Relaxed structures: P-3m1 HfTe2(0001) on Fm-3m Au(111)

7 cells of HfTe2(0001) on 13 of Au(111), with [4-510] along [3-41]; the film is strained by −0.1% and −0.1% in the plane and +0.2% along its normal. The learned potential PET-MAD placed the film on the substrate, for up to three pairs of terminations. DFT then relaxed up to 6 Å on each side of the interface, with the rest of the substrate held and the rest of the film rigid, and the same atoms of each slab alone.

The interface (65 Au, 14 Hf and 28 Te atoms), relaxed in r2SCAN+rVV10:
107
Lattice="-2.9074 10.0714 0 -7.2684 -7.5535 0 0 0 35.84" pbc="T T F"
Au -7.267 -5.878 6.586
Au -5.813 -3.36 6.586
Au -7.267 -0.842 6.586
Au -4.359 -0.842 6.586
Au -1.452 -0.842 6.586
Au -8.721 1.676 6.586
Au -5.813 1.676 6.586
Au -2.906 1.676 6.586
Au -7.267 4.194 6.586
Au -4.359 4.194 6.586
Au -1.452 4.194 6.586
Au -5.813 6.711 6.586
Au -2.906 6.711 6.586
Au -5.814 -5.04 9.014
Au -7.268 -2.522 9.014
Au -4.361 -2.522 9.014
Au -8.722 -0.004 9.014
Au -5.814 -0.004 9.014
Au -2.907 -0.004 9.014
Au -7.268 2.514 9.014
Au -4.361 2.514 9.014
Au -1.454 2.514 9.014
Au -5.814 5.032 9.014
Au -2.907 5.032 9.014
Au -4.361 7.549 9.014
Au -2.907 10.067 9.014
Au -7.268 -4.196 11.385
Au -4.361 -4.196 11.385
Au -8.722 -1.679 11.385
Au -5.815 -1.679 11.385
Au -2.907 -1.679 11.385
Au -7.268 0.839 11.385
Au -4.361 0.839 11.385
Au -1.454 0.839 11.385
Au -8.722 3.357 11.385
Au -5.815 3.357 11.385
Au -2.907 3.357 11.385
Au -4.361 5.875 11.385
Au -2.907 8.393 11.385
Au -5.814 -3.355 13.711
Au -7.254 -0.827 13.736
Au -4.357 -0.821 13.734
Au -1.43 -0.831 13.747
Au -8.724 1.698 13.717
Au -5.815 1.681 13.729
Au -2.891 1.692 13.713
Au -4.349 4.219 13.742
Au -5.804 6.717 13.748
Au -2.913 6.725 13.743
Au -7.264 -5.863 13.78
Au -7.261 4.225 13.75
Au -1.457 4.199 13.751
Au -7.257 -2.505 16.087
Au -4.357 -2.494 16.071
Au -8.702 0.025 16.075
Au -2.885 0.029 16.084
Au -7.258 2.547 16.081
Au -4.354 2.521 16.06
Au -5.803 -5.001 16.152
Au -5.806 0.014 16.159
Au -10.152 2.522 16.162
Au -1.46 2.54 16.165
Au -5.789 5.037 16.166
Au -2.886 5.076 16.154
Au -4.375 7.576 16.154
Te -6.012 -3.855 18.946
Te -2.477 -2.038 18.945
Te -2.264 1.962 18.948
Te -9.174 2.296 18.947
Te -2.091 5.882 18.942
Te -5.812 0.126 18.965
Te -5.605 4.111 18.951
Hf -7.267 -5.745 20.741
Hf -7.062 -1.807 20.701
Hf -3.507 0.015 20.696
Hf -6.863 2.177 20.693
Hf -3.322 3.974 20.729
Hf -6.641 6.125 20.73
Hf -3.115 7.916 20.728
Te -4.77 -1.895 22.425
Te -8.082 0.247 22.424
Te -4.57 2.042 22.42
Te -7.879 4.2 22.449
Te -8.3 -3.7 22.453
Te -1.243 -0.114 22.451
Te -4.355 6.006 22.458
Te -6.009 -3.824 25.694
Te -2.479 -2.025 25.694
Te -5.801 0.133 25.694
Te -2.271 1.931 25.694
Te -9.124 2.291 25.694
Te -5.594 4.089 25.694
Te -2.063 5.888 25.694
Hf -7.249 -5.742 27.442
Hf -7.042 -1.786 27.442
Hf -3.511 0.013 27.442
Hf -6.834 2.171 27.442
Hf -3.304 3.969 27.442
Hf -6.626 6.128 27.442
Hf -3.096 7.926 27.442
Te -8.294 -3.705 29.197
Te -4.764 -1.906 29.197
Te -1.233 -0.108 29.197
Te -8.086 0.252 29.197
Te -4.556 2.051 29.197
Te -7.879 4.209 29.197
Te -4.348 6.007 29.197

The strained slab of P-3m1 HfTe2(0001) alone (14 Hf and 28 Te atoms), relaxed in r2SCAN+rVV10:
42
Lattice="-2.9074 10.0714 0 -7.2684 -7.5535 0 0 0 24" pbc="T T F"
Te -6.022 -3.818 6.842
Te -2.491 -2.02 6.842
Te -5.814 0.14 6.842
Te -2.285 1.938 6.842
Te -9.137 2.298 6.842
Te -5.606 4.096 6.841
Te -2.077 5.894 6.843
Hf -7.265 -5.741 8.596
Hf -7.057 -1.783 8.596
Hf -3.525 0.013 8.596
Hf -6.847 2.176 8.596
Hf -3.318 3.971 8.598
Hf -6.642 6.13 8.597
Hf -3.108 7.928 8.598
Te -8.306 -3.698 10.345
Te -4.776 -1.9 10.345
Te -1.245 -0.101 10.345
Te -8.098 0.258 10.345
Te -4.568 2.056 10.345
Te -7.892 4.215 10.345
Te -4.361 6.014 10.345
Te -6.016 -3.818 13.655
Te -2.486 -2.019 13.655
Te -5.809 0.139 13.655
Te -2.279 1.937 13.655
Te -9.132 2.297 13.655
Te -5.601 4.095 13.655
Te -2.071 5.894 13.655
Hf -7.257 -5.736 15.404
Hf -7.049 -1.78 15.404
Hf -3.519 0.019 15.404
Hf -6.841 2.177 15.404
Hf -3.311 3.975 15.404
Hf -6.634 6.134 15.404
Hf -3.103 7.932 15.404
Te -8.301 -3.699 17.159
Te -4.771 -1.9 17.159
Te -1.241 -0.102 17.159
Te -8.094 0.258 17.159
Te -4.563 2.056 17.159
Te -7.886 4.215 17.159
Te -4.356 6.013 17.159
